Relaxed crystal structures

LaFe2Co11 (P4/mbm), relaxed in r2SCAN:
{"group": "P4/mbm", "cell": {"a": 8.021, "c": 11.17}, "sites": [["La", "4e", 0, 0, 0.2506], ["Co", "2d", 0, 0.5, 0], ["Co", "2c", 0, 0.5, 0.5], ["Co", "8i", 0.1996, 0.0665, 0], ["Co", "8j", 0.0602, 0.2054, 0.5], ["Fe", "8k", 0.1204, 0.6204, 0.1804], ["Co", "8k", 0.3247, 0.8247, 0.1153], ["Co", "8k", 0.3805, 0.8805, 0.3199], ["Co", "8k", 0.1789, 0.6789, 0.386]]}

Fe4Co3Al (P4/mbm), relaxed in r2SCAN:
{"group": "P4/mbm", "cell": {"a": 11.368, "c": 2.841}, "sites": [["Al", "2a", 0, 0, 0], ["Al", "2d", 0, 0.5, 0], ["Fe", "4g", 0.2525, 0.7525, 0], ["Fe", "8i", 0.2496, 1.0008, 0], ["Fe", "4h", 0.1281, 0.6281, 0.5], ["Co", "4h", 0.3727, 0.8727, 0.5], ["Co", "8j", 0.127, 0.1277, 0.5]]}

Fe3Co4Rh (P4/mbm), relaxed in r2SCAN:
{"group": "P4/mbm", "cell": {"a": 11.499, "c": 2.866}, "sites": [["Rh", "2a", 0, 0, 0], ["Rh", "2d", 0, 0.5, 0], ["Co", "4g", 0.25, 0.75, 0], ["Co", "8i", 0.2507, 0.0001, 0], ["Co", "4h", 0.1291, 0.6291, 0.5], ["Fe", "4h", 0.371, 0.871, 0.5], ["Fe", "8j", 0.1282, 0.1296, 0.5]]}

Fe4Co3Ga (P4/mbm), relaxed in r2SCAN:
{"group": "P4/mbm", "cell": {"a": 11.384, "c": 2.864}, "sites": [["Ga", "2a", 0, 0, 0], ["Ga", "2d", 0, 0.5, 0], ["Fe", "4g", 0.2522, 0.7522, 0], ["Fe", "8i", 0.2487, 0, 0], ["Fe", "4h", 0.127, 0.627, 0.5], ["Co", "4h", 0.3723, 0.8723, 0.5], ["Co", "8j", 0.128, 0.1277, 0.5]]}

MnFe3Co3Rh (P4/mbm), relaxed in r2SCAN:
{"group": "P4/mbm", "cell": {"a": 11.585, "c": 2.884}, "sites": [["Rh", "2a", 0, 0, 0], ["Rh", "2d", 0, 0.5, 0], ["Co", "4g", 0.2527, 0.7527, 0], ["Co", "8i", 0.2468, -0.0035, 0], ["Mn", "4h", 0.1287, 0.6287, 0.5], ["Fe", "4h", 0.3723, 0.8723, 0.5], ["Fe", "8j", 0.1296, 0.1281, 0.5]]}

Fe3Co4Al (P4/mbm), relaxed in r2SCAN:
{"group": "P4/mbm", "cell": {"a": 11.344, "c": 2.848}, "sites": [["Co", "2a", 0, 0, 0], ["Co", "2d", 0, 0.5, 0], ["Co", "4g", 0.2531, 0.7531, 0], ["Co", "8i", 0.2468, 0.9965, 0], ["Al", "4h", 0.1254, 0.6254, 0.5], ["Fe", "4h", 0.3766, 0.8766, 0.5], ["Fe", "8j", 0.1267, 0.1246, 0.5]]}

Fe3Co4Si (P4/mbm), relaxed in r2SCAN:
{"group": "P4/mbm", "cell": {"a": 11.27, "c": 2.83}, "sites": [["Co", "2a", 0, 0, 0], ["Co", "2d", 0, 0.5, 0], ["Co", "4g", 0.2491, 0.7491, 0], ["Co", "8i", 0.2514, 1.0009, 0], ["Si", "4h", 0.1241, 0.6241, 0.5], ["Fe", "4h", 0.3751, 0.8751, 0.5], ["Fe", "8j", 0.1253, 0.1254, 0.5]]}

Fe3Co4Zn (P4/mbm), relaxed in r2SCAN:
{"group": "P4/mbm", "cell": {"a": 11.371, "c": 2.838}, "sites": [["Co", "2a", 0, 0, 0], ["Co", "2d", 0, 0.5, 0], ["Co", "4g", 0.255, 0.755, 0], ["Co", "8i", 0.2464, 0.9963, 0], ["Zn", "4h", 0.1282, 0.6282, 0.5], ["Fe", "4h", 0.3762, 0.8762, 0.5], ["Fe", "8j", 0.1264, 0.125, 0.5]]}
